Relaxed structures from a DFT study of these cases:
- the reaction Hf(CH3)3* + F* + CH4(g) → Hf(CH3)4* + HF(g) at a top Hf atom (originally bonded to 6 F) on amorphous HfOF2
- the reaction Hf(CH3)4* → Hf vacancy + Hf(CH3)4(g) at a top Hf atom (originally bonded to 6 F) on amorphous HfOF2
- the reaction Hf* + 4 F* → Hf vacancy + HfF4(g) at a top Hf atom (originally bonded to 6 F) on amorphous HfOF2
- the reaction Hf* + 4 F* + 4 CH4(g) → Hf vacancy + Hf(CH3)4(g) + 4 HF(g) at a top Hf atom (originally bonded to 6 F) on amorphous HfOF2
- the reaction Hf(CH3)3* + F* + Al(CH3)3(g) → Hf(CH3)4* + AlF(CH3)2(g) at a top Hf atom (originally bonded to 6 F) on amorphous HfOF2
- the reaction Hf* + 4 F* + 4 Al(CH3)3(g) → Hf vacancy + Hf(CH3)4(g) + 4 AlF(CH3)2(g) at a top Hf atom (originally bonded to 6 F) on amorphous HfOF2
- a top Hf atom (originally bonded to 6 F) carrying 3 CH3 (the surface has 3 F fewer) on amorphous HfOF2
- a top Hf atom (originally bonded to 6 F) carrying 4 CH3 (the surface has 4 F fewer) on amorphous HfOF2

They can include metastable forms and reference structures, such as a clean host or a free molecule. Learned potentials proposed many of the starting structures, and made any amorphous part.

A slab (C4F48H12Hf26O26), relaxed in r2SCAN+rVV10 with the first 36 atoms held:
116
Lattice="11.8 0 0 0 11.8 0 0 0 32.5" pbc="T T F"
F 8.302 3.018 6
F 3.425 2.494 6.614
F 1.346 1.052 7.099
F 0.21 4.776 7.08
F 6.943 0.965 7.198
F 10.165 1.207 7.404
F 5.303 10.45 7.397
O 11.278 10.572 7.471
O 2.032 9.123 7.688
Hf 8.49 2.426 7.787
F 11.496 7.227 7.981
Hf 2.991 1.745 8.289
F 5.58 5.36 8.307
F 3.144 11.524 8.331
F 10.253 3.521 8.374
Hf 11.736 0.439 8.486
Hf 0.27 9.194 8.462
Hf 3.799 9.376 8.499
O 4.122 7.472 8.623
O 7.626 3.801 8.783
Hf 11.379 5.32 8.775
F 4.939 1.356 8.904
F 7.758 10.149 8.856
Hf 6.371 11.631 8.862
F 3.465 3.66 9.016
F 1.748 5.72 8.99
F 9.46 5.774 9.131
O 8.056 1.02 9.328
O 1.35 1.747 9.431
Hf 3.831 5.732 9.371
F 10.28 8.85 9.618
Hf 7.201 5.455 9.745
O 7.505 7.398 9.68
O 0.691 10.729 9.743
O 5.174 10.18 9.813
O 10.751 1.074 10.111
F 0.109 4.135 10.298
F 2.742 9.264 10.286
F 11.554 6.675 10.524
Hf 8.414 8.897 10.529
O 5.412 5.469 10.749
F 6.319 0.162 10.896
F 9.152 10.898 10.981
Hf 8.912 1.136 11.13
F 3.423 11.659 11.077
Hf 0.326 2.263 11.217
F 3.153 6.345 11.178
F 9.83 2.919 11.337
F 7.279 2.521 11.479
F 8.044 5.089 11.548
Hf 1.607 10.588 11.598
O 2.151 2.959 11.701
F 4.806 8.19 11.709
O 7.054 9.575 11.841
Hf 5.111 10.391 11.874
O 0.506 9.025 12.104
F 4.728 2.668 12.157
O 9.263 8.089 12.174
O 0.815 0.508 12.277
Hf 11.225 7.396 12.412
Hf 4.911 6.291 12.576
F 10.229 0.79 12.808
F 7.809 0.682 12.861
O 3.194 10.091 12.892
O 10.131 5.554 12.965
F 5.284 0.342 13.078
O 11.686 2.956 13.106
O 6.786 6.851 13.157
Hf 6.399 2.139 13.348
Hf 3.063 3.079 13.338
O 0.753 6.07 13.313
F 6.168 4.479 13.39
O 3.552 5.016 13.417
Hf 8.264 5.403 13.582
Hf 7.513 8.754 13.726
F 8.149 3.305 13.76
O 5.611 9.554 13.833
F 8.793 10.281 14.117
Hf 11.726 1.062 14.189
O 4.046 7.297 14.17
Hf 11.401 4.566 14.273
F 1.99 1.612 14.37
F 11.036 8.086 14.362
F 4.712 2.508 14.551
Hf 3.738 9.246 14.567
F 1.722 4.081 14.687
Hf 2.331 6.248 14.71
F 8.623 7.096 14.689
O 0.538 11.053 14.822
O 1.885 8.286 15.041
H 6.771 0.124 15.073
F 9.527 4.722 15.199
F 10.02 0.543 15.264
C 7.041 1.164 15.314
H 8.112 1.379 15.315
F 11.44 2.699 15.486
Hf 0.266 9.348 15.646
F 0.372 5.793 15.762
H 6.67 7.943 15.774
C 7.104 8.924 16.053
H 6.557 1.47 16.235
F 10.075 9.446 16.237
F 3.782 10.292 16.166
Hf 8.664 11.01 16.259
F 3.045 5.75 16.4
H 6.255 9.477 16.455
H 7.735 8.615 16.9
F 0.78 9.404 17.46
H 6.125 11.243 17.589
H 11.096 11.612 17.604
C 7.179 11.272 17.879
C 10.033 11.636 17.866
H 9.786 0.879 18.103
H 7.35 0.42 18.4
H 7.33 10.481 18.626
H 9.908 11.057 18.786

A slab (C4F48H12Hf26O26), relaxed in r2SCAN+rVV10 with the first 36 atoms held:
116
Lattice="11.8 0 0 0 11.8 0 0 0 32.5" pbc="T T F"
F 8.302 3.018 6
F 3.425 2.494 6.614
F 1.346 1.052 7.099
F 0.21 4.776 7.08
F 6.943 0.965 7.198
F 10.165 1.207 7.404
F 5.303 10.45 7.397
O 11.278 10.572 7.471
O 2.032 9.123 7.688
Hf 8.49 2.426 7.787
F 11.496 7.227 7.981
Hf 2.991 1.745 8.289
F 5.58 5.36 8.307
F 3.144 11.524 8.331
F 10.253 3.521 8.374
Hf 11.736 0.439 8.486
Hf 0.27 9.194 8.462
Hf 3.799 9.376 8.499
O 4.122 7.472 8.623
O 7.626 3.801 8.783
Hf 11.379 5.32 8.775
F 4.939 1.356 8.904
F 7.758 10.149 8.856
Hf 6.371 11.631 8.862
F 3.465 3.66 9.016
F 1.748 5.72 8.99
F 9.46 5.774 9.131
O 8.056 1.02 9.328
O 1.35 1.747 9.431
Hf 3.831 5.732 9.371
F 10.28 8.85 9.618
Hf 7.201 5.455 9.745
O 7.505 7.398 9.68
O 0.691 10.729 9.743
O 5.174 10.18 9.813
O 10.751 1.074 10.111
F 0.109 4.135 10.298
F 2.742 9.264 10.286
F 11.554 6.675 10.525
Hf 8.414 8.897 10.529
O 5.412 5.469 10.749
F 6.32 0.162 10.896
F 9.152 10.898 10.981
Hf 8.912 1.136 11.13
F 3.424 11.659 11.077
Hf 0.326 2.263 11.217
F 3.152 6.345 11.178
F 9.83 2.918 11.337
F 7.279 2.521 11.478
F 8.044 5.089 11.548
Hf 1.607 10.588 11.598
O 2.151 2.959 11.701
F 4.806 8.19 11.709
O 7.054 9.575 11.841
Hf 5.111 10.391 11.874
O 0.506 9.025 12.104
F 4.727 2.668 12.157
O 9.263 8.089 12.174
O 0.815 0.507 12.277
Hf 11.225 7.396 12.412
Hf 4.911 6.291 12.576
F 10.229 0.789 12.807
F 7.81 0.683 12.862
O 3.194 10.091 12.892
O 10.131 5.554 12.966
F 5.284 0.342 13.078
O 11.685 2.956 13.106
O 6.786 6.851 13.157
Hf 6.398 2.139 13.348
Hf 3.062 3.079 13.338
O 0.753 6.07 13.313
F 6.168 4.479 13.39
O 3.552 5.016 13.417
Hf 8.264 5.402 13.582
Hf 7.512 8.753 13.726
F 8.149 3.305 13.76
O 5.611 9.554 13.833
F 8.793 10.28 14.118
Hf 11.726 1.062 14.189
O 4.046 7.297 14.17
Hf 11.401 4.566 14.273
F 1.989 1.612 14.37
F 11.036 8.087 14.362
F 4.711 2.508 14.55
Hf 3.738 9.246 14.567
F 1.721 4.081 14.687
Hf 2.331 6.248 14.71
F 8.623 7.096 14.689
O 0.537 11.053 14.823
O 1.885 8.286 15.041
H 6.775 0.124 15.072
F 9.527 4.722 15.199
F 10.018 0.544 15.262
C 7.039 1.165 15.315
H 8.109 1.385 15.323
F 11.439 2.699 15.486
Hf 0.266 9.348 15.647
F 0.372 5.794 15.762
H 6.667 7.941 15.774
C 7.102 8.922 16.053
H 6.548 1.468 16.234
F 10.075 9.445 16.238
F 3.781 10.293 16.166
Hf 8.664 11.01 16.259
F 3.045 5.749 16.4
H 6.255 9.476 16.455
H 7.734 8.613 16.899
F 0.78 9.404 17.461
H 6.125 11.241 17.588
H 11.096 11.613 17.604
C 7.179 11.271 17.878
C 10.033 11.638 17.866
H 9.787 0.882 18.099
H 7.349 0.418 18.4
H 7.331 10.479 18.625
H 9.908 11.062 18.787

A slab (C4F48H12Hf26O26), relaxed in r2SCAN+rVV10 with the first 36 atoms held:
116
Lattice="11.8 0 0 0 11.8 0 0 0 32.5" pbc="T T F"
F 8.302 3.018 6
F 3.425 2.494 6.614
F 1.346 1.052 7.099
F 0.21 4.776 7.08
F 6.943 0.965 7.198
F 10.165 1.207 7.404
F 5.303 10.45 7.397
O 11.278 10.572 7.471
O 2.032 9.123 7.688
Hf 8.49 2.426 7.787
F 11.496 7.227 7.981
Hf 2.991 1.745 8.289
F 5.58 5.36 8.307
F 3.144 11.524 8.331
F 10.253 3.521 8.374
Hf 11.736 0.439 8.486
Hf 0.27 9.194 8.462
Hf 3.799 9.376 8.499
O 4.122 7.472 8.623
O 7.626 3.801 8.783
Hf 11.379 5.32 8.775
F 4.939 1.356 8.904
F 7.758 10.149 8.856
Hf 6.371 11.631 8.862
F 3.465 3.66 9.016
F 1.748 5.72 8.99
F 9.46 5.774 9.131
O 8.056 1.02 9.328
O 1.35 1.747 9.431
Hf 3.831 5.732 9.371
F 10.28 8.85 9.618
Hf 7.201 5.455 9.745
O 7.505 7.398 9.68
O 0.691 10.729 9.743
O 5.174 10.18 9.813
O 10.751 1.074 10.111
F 0.109 4.135 10.298
F 2.742 9.264 10.286
F 11.554 6.675 10.524
Hf 8.414 8.897 10.529
O 5.412 5.469 10.749
F 6.319 0.162 10.896
F 9.152 10.899 10.981
Hf 8.912 1.136 11.13
F 3.424 11.659 11.077
Hf 0.326 2.263 11.217
F 3.152 6.345 11.178
F 9.83 2.919 11.337
F 7.279 2.522 11.478
F 8.044 5.09 11.548
Hf 1.607 10.588 11.598
O 2.151 2.959 11.701
F 4.806 8.19 11.709
O 7.054 9.575 11.841
Hf 5.111 10.391 11.874
O 0.506 9.025 12.104
F 4.727 2.669 12.157
O 9.263 8.088 12.174
O 0.816 0.508 12.277
Hf 11.225 7.396 12.412
Hf 4.911 6.291 12.575
F 10.229 0.79 12.808
F 7.809 0.683 12.861
O 3.194 10.092 12.892
O 10.131 5.554 12.966
F 5.284 0.342 13.078
O 11.686 2.956 13.106
O 6.785 6.851 13.157
Hf 6.398 2.14 13.347
Hf 3.063 3.08 13.339
O 0.753 6.07 13.313
F 6.168 4.478 13.391
O 3.552 5.016 13.417
Hf 8.264 5.403 13.582
Hf 7.512 8.754 13.726
F 8.151 3.305 13.758
O 5.611 9.554 13.833
F 8.792 10.281 14.116
Hf 11.726 1.062 14.189
O 4.046 7.297 14.17
Hf 11.401 4.566 14.273
F 1.989 1.612 14.37
F 11.036 8.086 14.362
F 4.712 2.507 14.55
Hf 3.737 9.247 14.567
F 1.721 4.081 14.687
Hf 2.331 6.248 14.71
F 8.623 7.096 14.689
O 0.538 11.053 14.822
O 1.885 8.286 15.041
H 6.77 0.126 15.073
F 9.526 4.722 15.199
F 10.019 0.543 15.264
C 7.042 1.166 15.313
H 8.113 1.38 15.312
F 11.439 2.699 15.486
Hf 0.265 9.348 15.646
F 0.372 5.794 15.762
H 6.67 7.944 15.771
C 7.104 8.925 16.053
H 6.559 1.472 16.235
F 10.074 9.447 16.236
F 3.784 10.292 16.166
Hf 8.662 11.01 16.258
F 3.045 5.75 16.4
H 6.255 9.477 16.455
H 7.735 8.615 16.899
F 0.779 9.405 17.459
H 6.122 11.243 17.587
H 11.093 11.609 17.607
C 7.176 11.272 17.877
C 10.029 11.634 17.868
H 9.784 0.878 18.104
H 7.347 0.42 18.398
H 7.327 10.481 18.624
H 9.903 11.056 18.788

A slab (C4F48H12Hf26O26), relaxed in r2SCAN+rVV10 with the first 36 atoms held:
116
Lattice="11.8 0 0 0 11.8 0 0 0 32.5" pbc="T T F"
F 8.302 3.018 6
F 3.425 2.494 6.614
F 1.346 1.052 7.099
F 0.21 4.776 7.08
F 6.943 0.965 7.198
F 10.165 1.207 7.404
F 5.303 10.45 7.397
O 11.278 10.572 7.471
O 2.032 9.123 7.688
Hf 8.49 2.426 7.787
F 11.496 7.227 7.981
Hf 2.991 1.745 8.289
F 5.58 5.36 8.307
F 3.144 11.524 8.331
F 10.253 3.521 8.374
Hf 11.736 0.439 8.486
Hf 0.27 9.194 8.462
Hf 3.799 9.376 8.499
O 4.122 7.472 8.623
O 7.626 3.801 8.783
Hf 11.379 5.32 8.775
F 4.939 1.356 8.904
F 7.758 10.149 8.856
Hf 6.371 11.631 8.862
F 3.465 3.66 9.016
F 1.748 5.72 8.99
F 9.46 5.774 9.131
O 8.056 1.02 9.328
O 1.35 1.747 9.431
Hf 3.831 5.732 9.371
F 10.28 8.85 9.618
Hf 7.201 5.455 9.745
O 7.505 7.398 9.68
O 0.691 10.729 9.743
O 5.174 10.18 9.813
O 10.751 1.074 10.111
F 0.116 4.184 10.301
F 2.798 9.307 10.318
F 11.454 6.601 10.531
Hf 8.416 8.892 10.509
O 5.411 5.463 10.748
F 6.305 0.143 10.909
F 9.145 10.877 11.001
Hf 8.965 1.118 11.097
Hf 0.369 2.319 11.155
F 3.142 6.349 11.177
F 3.472 11.638 11.199
F 7.271 2.528 11.437
F 9.841 2.905 11.382
F 8.06 5.048 11.533
O 2.204 3.101 11.636
F 4.853 8.185 11.672
Hf 1.598 10.507 11.763
O 0.55 8.791 11.876
O 7.032 9.467 11.857
Hf 5.047 10.316 11.874
O 0.932 0.632 12.043
F 4.77 2.498 12.089
O 9.229 8.062 12.194
Hf 11.238 7.315 12.42
Hf 4.863 6.316 12.562
F 7.854 0.686 12.802
F 10.243 0.7 12.896
O 10.146 5.405 12.957
O 3.286 9.987 12.954
O 11.768 2.876 13.078
F 5.433 0.208 13.194
O 6.764 6.694 13.196
Hf 6.436 2.104 13.253
Hf 3.109 3.052 13.262
F 6.257 4.271 13.346
O 0.734 6.012 13.345
O 3.638 4.967 13.421
Hf 8.302 5.228 13.576
Hf 7.586 8.536 13.63
O 0.697 10.741 13.707
F 8.216 3.12 13.788
Hf 0.122 0.907 14.001
O 3.951 7.358 14.039
O 5.705 9.515 14.006
F 8.303 10.438 14.135
F 2.143 1.477 14.281
Hf 11.428 4.432 14.293
F 10.978 8.327 14.281
F 4.804 2.445 14.497
F 1.776 3.976 14.627
F 8.735 6.952 14.599
Hf 2.342 6.205 14.702
Hf 3.728 9.236 14.849
F 7.002 1.116 15.028
O 1.827 8.166 15.015
F 9.534 4.584 15.203
Hf 0.433 9.577 15.332
F 11.465 2.559 15.41
Hf 6.683 10.889 15.437
H 3.845 0.163 15.494
H 10.058 0.632 15.535
F 0.411 5.614 15.778
H 6.775 7.653 15.77
H 10.172 10.764 15.811
C 10.808 11.663 15.784
F 2.209 10.428 15.872
C 7.244 8.622 16.007
C 4.611 11.455 16.082
F 3.119 5.633 16.336
H 5.199 0.506 16.479
H 8.175 8.42 16.539
F 4.331 8.521 16.538
H 11.073 0.079 16.823
H 6.53 8.972 16.77
H 4.151 11.034 16.975
F 11.483 9.214 17.061
C 7.543 11.173 17.443
H 7.722 0.446 17.596
H 8.493 10.656 17.607
H 6.869 10.841 18.241

A slab (C4F48H12Hf26O26), relaxed in r2SCAN+rVV10 with the first 36 atoms held:
116
Lattice="11.8 0 0 0 11.8 0 0 0 32.5" pbc="T T F"
F 8.302 3.018 6
F 3.425 2.494 6.614
F 1.346 1.052 7.099
F 0.21 4.776 7.08
F 6.943 0.965 7.198
F 10.165 1.207 7.404
F 5.303 10.45 7.397
O 11.278 10.572 7.471
O 2.032 9.123 7.688
Hf 8.49 2.426 7.787
F 11.496 7.227 7.981
Hf 2.991 1.745 8.289
F 5.58 5.36 8.307
F 3.144 11.524 8.331
F 10.253 3.521 8.374
Hf 11.736 0.439 8.486
Hf 0.27 9.194 8.462
Hf 3.799 9.376 8.499
O 4.122 7.472 8.623
O 7.626 3.801 8.783
Hf 11.379 5.32 8.775
F 4.939 1.356 8.904
F 7.758 10.149 8.856
Hf 6.371 11.631 8.862
F 3.465 3.66 9.016
F 1.748 5.72 8.99
F 9.46 5.774 9.131
O 8.056 1.02 9.328
O 1.35 1.747 9.431
Hf 3.831 5.732 9.371
F 10.28 8.85 9.618
Hf 7.201 5.455 9.745
O 7.505 7.398 9.68
O 0.691 10.729 9.743
O 5.174 10.18 9.813
O 10.751 1.074 10.111
F 0.111 4.171 10.293
F 2.807 9.287 10.326
F 11.414 6.562 10.547
Hf 8.428 8.896 10.455
O 5.394 5.473 10.722
F 6.253 0.175 10.895
F 9.183 10.885 11.001
Hf 8.957 1.118 11.117
Hf 0.373 2.319 11.154
F 3.158 6.347 11.19
F 3.425 11.59 11.196
F 9.858 2.884 11.426
F 7.288 2.486 11.454
O 2.212 3.087 11.604
F 8 5.137 11.57
Hf 1.526 10.453 11.744
F 4.88 8.185 11.759
O 0.53 8.729 11.833
O 7.043 9.569 11.793
Hf 5.024 10.331 11.84
O 0.91 0.615 12.053
F 4.736 2.443 12.074
O 9.214 8.116 12.158
Hf 11.196 7.242 12.452
Hf 4.894 6.211 12.569
F 7.808 0.6 12.807
F 10.197 0.703 12.993
O 3.272 9.95 12.97
O 0.012 2.865 13.082
F 6.14 4.334 13.113
O 10.065 5.496 13.138
F 5.309 0.194 13.157
O 6.708 6.794 13.218
Hf 6.397 2.067 13.259
Hf 3.08 3.019 13.254
O 0.734 5.965 13.335
O 3.582 4.929 13.433
Hf 7.598 8.623 13.487
O 0.569 10.668 13.645
F 8.065 3.112 13.838
Hf 8.093 5.286 13.841
H 9.363 10.17 13.905
Hf 0.138 0.912 13.993
O 3.952 7.261 14.083
O 5.756 9.565 14.084
F 2.159 1.419 14.261
Hf 11.354 4.422 14.303
F 11.09 8.26 14.288
F 4.803 2.517 14.478
F 1.769 3.915 14.684
Hf 2.306 6.106 14.722
F 8.624 7.188 14.66
Hf 3.686 9.106 14.727
C 8.676 10.161 14.779
F 6.827 0.97 15.018
H 8.631 11.227 15.018
O 1.859 8.108 15.118
F 9.589 4.513 15.298
Hf 0.474 9.583 15.337
F 11.346 2.438 15.359
F 7.073 5.127 15.448
H 9.197 9.665 15.601
F 2.336 10.42 15.732
Hf 6.228 10.886 15.713
H 3.777 0.612 15.832
F 0.406 5.584 15.775
F 11.682 11.641 15.757
F 3.089 5.697 16.409
C 4.57 0.292 16.509
H 5.06 7.999 16.533
C 4.862 9.074 16.708
H 5.068 1.211 16.846
F 11.273 9.259 16.928
H 3.942 9.149 17.302
H 5.636 9.351 17.435
H 8.288 11.525 17.406
H 4.086 11.633 17.374
C 7.5 10.765 17.494
H 7.999 9.818 17.715
H 6.896 11.038 18.369

A slab (C4F48H12Hf26O26), relaxed in r2SCAN+rVV10 with the first 36 atoms held:
116
Lattice="11.8 0 0 0 11.8 0 0 0 32.5" pbc="T T F"
F 8.302 3.018 6
F 3.425 2.494 6.614
F 1.346 1.052 7.099
F 0.21 4.776 7.08
F 6.943 0.965 7.198
F 10.165 1.207 7.404
F 5.303 10.45 7.397
O 11.278 10.572 7.471
O 2.032 9.123 7.688
Hf 8.49 2.426 7.787
F 11.496 7.227 7.981
Hf 2.991 1.745 8.289
F 5.58 5.36 8.307
F 3.144 11.524 8.331
F 10.253 3.521 8.374
Hf 11.736 0.439 8.486
Hf 0.27 9.194 8.462
Hf 3.799 9.376 8.499
O 4.122 7.472 8.623
O 7.626 3.801 8.783
Hf 11.379 5.32 8.775
F 4.939 1.356 8.904
F 7.758 10.149 8.856
Hf 6.371 11.631 8.862
F 3.465 3.66 9.016
F 1.748 5.72 8.99
F 9.46 5.774 9.131
O 8.056 1.02 9.328
O 1.35 1.747 9.431
Hf 3.831 5.732 9.371
F 10.28 8.85 9.618
Hf 7.201 5.455 9.745
O 7.505 7.398 9.68
O 0.691 10.729 9.743
O 5.174 10.18 9.813
O 10.751 1.074 10.111
F 0.114 4.184 10.3
F 2.789 9.277 10.306
F 11.443 6.577 10.528
Hf 8.421 8.886 10.515
O 5.414 5.454 10.744
F 6.302 0.155 10.897
F 9.178 10.883 11.013
Hf 8.951 1.116 11.115
Hf 0.375 2.329 11.143
F 3.164 6.342 11.184
F 3.407 11.598 11.155
F 9.856 2.893 11.41
F 7.298 2.505 11.507
F 8.05 5.052 11.543
O 2.222 3.1 11.6
F 4.875 8.172 11.748
Hf 1.545 10.487 11.718
O 0.548 8.745 11.817
O 7.047 9.521 11.853
Hf 5.046 10.352 11.866
O 0.938 0.645 12.053
F 4.783 2.585 12.094
O 9.233 8.056 12.185
Hf 11.219 7.295 12.419
Hf 4.912 6.254 12.572
F 7.816 0.608 12.813
O 3.24 9.961 12.923
F 10.221 0.786 12.961
O 10.123 5.399 12.976
F 5.215 0.312 13.058
O 0.043 2.894 13.077
Hf 3.096 3.052 13.246
O 6.77 6.707 13.205
Hf 6.394 2.042 13.304
F 6.213 4.326 13.308
O 3.602 4.967 13.439
O 0.731 5.988 13.354
Hf 8.257 5.261 13.609
Hf 7.572 8.644 13.649
O 0.539 10.695 13.61
H 9.583 10.405 13.653
F 8.085 3.112 13.929
O 5.667 9.715 13.945
Hf 0.158 0.931 13.982
O 3.989 7.298 14.101
F 2.167 1.459 14.266
Hf 11.396 4.428 14.295
F 11.125 8.241 14.288
F 4.79 2.502 14.514
C 8.913 10.265 14.51
F 8.702 6.981 14.616
F 1.776 3.953 14.677
Hf 2.32 6.159 14.719
Hf 3.712 9.171 14.694
H 8.745 11.279 14.886
F 6.774 0.846 14.989
O 1.878 8.152 15.107
F 9.516 4.6 15.217
F 11.323 2.504 15.349
Hf 0.482 9.618 15.309
H 9.427 9.719 15.31
F 7.031 8.612 15.634
F 2.352 10.501 15.637
F 0.401 5.59 15.787
Hf 6.342 10.738 15.844
F 11.752 11.694 15.758
H 4.046 0.564 16.055
F 3.104 5.708 16.396
H 4.803 8.062 16.629
C 4.808 0.233 16.771
C 4.736 9.157 16.762
F 11.339 9.3 16.934
H 5.345 1.142 17.071
H 3.802 9.394 17.284
H 8.37 11.721 17.409
H 5.512 9.344 17.52
C 7.785 10.794 17.491
H 8.493 9.966 17.552
H 4.278 11.648 17.643
H 7.25 10.859 18.447

A slab (C4F48H12Hf26O26), relaxed in r2SCAN+rVV10 with the first 36 atoms held:
116
Lattice="11.8 0 0 0 11.8 0 0 0 32.5" pbc="T T F"
F 8.302 3.018 6
F 3.425 2.494 6.614
F 1.346 1.052 7.099
F 0.21 4.776 7.08
F 6.943 0.965 7.198
F 10.165 1.207 7.404
F 5.303 10.45 7.397
O 11.278 10.572 7.471
O 2.032 9.123 7.688
Hf 8.49 2.426 7.787
F 11.496 7.227 7.981
Hf 2.991 1.745 8.289
F 5.58 5.36 8.307
F 3.144 11.524 8.331
F 10.253 3.521 8.374
Hf 11.736 0.439 8.486
Hf 0.27 9.194 8.462
Hf 3.799 9.376 8.499
O 4.122 7.472 8.623
O 7.626 3.801 8.783
Hf 11.379 5.32 8.775
F 4.939 1.356 8.904
F 7.758 10.149 8.856
Hf 6.371 11.631 8.862
F 3.465 3.66 9.016
F 1.748 5.72 8.99
F 9.46 5.774 9.131
O 8.056 1.02 9.328
O 1.35 1.747 9.431
Hf 3.831 5.732 9.371
F 10.28 8.85 9.618
Hf 7.201 5.455 9.745
O 7.505 7.398 9.68
O 0.691 10.729 9.743
O 5.174 10.18 9.813
O 10.751 1.074 10.111
F 0.081 4.175 10.309
F 2.797 9.298 10.327
Hf 8.431 8.894 10.441
F 11.433 6.589 10.535
O 5.39 5.482 10.728
F 6.295 0.157 10.895
F 9.194 10.878 11.008
Hf 8.95 1.099 11.115
Hf 0.361 2.314 11.157
F 3.14 6.373 11.175
F 3.439 11.606 11.212
F 9.846 2.86 11.444
F 7.285 2.473 11.454
O 2.194 3.098 11.605
F 8.015 5.115 11.559
F 4.876 8.194 11.684
O 7.057 9.559 11.773
Hf 1.554 10.465 11.768
O 0.501 8.785 11.871
Hf 5.035 10.327 11.851
O 0.878 0.602 12.062
F 4.741 2.449 12.08
O 9.212 8.114 12.151
Hf 11.194 7.258 12.44
Hf 4.869 6.292 12.555
F 7.831 0.619 12.843
F 10.209 0.635 13.025
O 3.29 9.942 12.965
F 5.363 0.205 13.138
O 11.78 2.861 13.084
F 6.177 4.294 13.127
O 10.068 5.513 13.136
Hf 3.096 3.071 13.234
O 6.722 6.773 13.17
Hf 6.414 2.094 13.27
O 0.733 5.976 13.299
O 3.597 4.981 13.407
Hf 7.579 8.584 13.461
F 8.11 3.097 13.842
Hf 8.105 5.265 13.829
O 0.767 10.708 13.769
Hf 0.134 0.918 14.013
O 5.738 9.499 13.955
H 9.219 10.145 14.008
O 3.965 7.346 14.076
F 2.142 1.5 14.239
Hf 11.374 4.441 14.293
F 11.022 8.297 14.264
F 4.802 2.548 14.485
F 1.781 3.965 14.655
Hf 2.315 6.172 14.675
F 8.603 7.185 14.66
Hf 3.642 9.217 14.799
C 8.532 10.155 14.881
O 1.809 8.137 14.983
F 6.79 0.991 15.06
H 3.268 11.763 15.076
H 8.606 11.212 15.168
F 9.611 4.507 15.291
F 11.42 2.448 15.387
F 7.088 5.125 15.44
Hf 0.402 9.553 15.392
Hf 6.235 10.802 15.547
H 4.649 0.773 15.595
F 0.412 5.633 15.747
H 9.017 9.591 15.685
C 4.159 11.596 15.674
F 11.49 11.602 15.728
F 2.173 10.112 16.231
F 3.08 5.792 16.381
H 4.629 7.882 16.493
H 6.215 8.451 16.621
C 5.182 8.838 16.598
H 3.847 11.496 16.717
F 11.09 9.181 16.902
H 4.957 9.175 17.612
C 7.106 10.927 17.559
H 7.853 11.733 17.556
H 7.586 10.042 17.983
H 6.322 11.233 18.265
